Relaxed structures: Fm-3m Cu(111) on Fm-3m Co(111)

1 cell of Cu(111) on 1 of Co(111), with [01-1] along [10-1]; the film is strained by −1.9% and −1.9% in the plane and +1.3% along its normal. The learned potential PET-MAD placed the film on the substrate, for up to three pairs of terminations. DFT then relaxed up to 6 Å on each side of the interface, with the rest of the substrate held and the rest of the film rigid, and the same atoms of each slab alone.

The interface (Co6Cu6), relaxed in r2SCAN+rVV10:
12
Lattice="2.4765 0 0 -1.2382 2.1447 0 0 0 35.84" pbc="T T F"
Co 1.238 0.715 6.707
Co 0 1.43 8.729
Co 0 0 10.751
Co 1.237 0.715 12.763
Co -0.003 1.431 14.785
Co -1.236 2.144 16.762
Cu 1.238 0.718 18.847
Cu -0.007 1.439 20.918
Cu -0.006 0.011 22.994
Cu 1.241 0.722 25.066
Cu 0.007 1.428 27.121
Cu -1.232 2.144 29.178

The strained slab of Fm-3m Cu(111) alone (Cu6), relaxed in r2SCAN+rVV10:
6
Lattice="2.4765 0 0 -1.2382 2.1447 0 0 0 24" pbc="T T F"
Cu 1.203 0.74 6.829
Cu -0.037 1.457 8.888
Cu 2.458 0.018 10.958
Cu 1.23 0.728 13.026
Cu -0.004 1.435 15.081
Cu 2.472 0.006 17.137
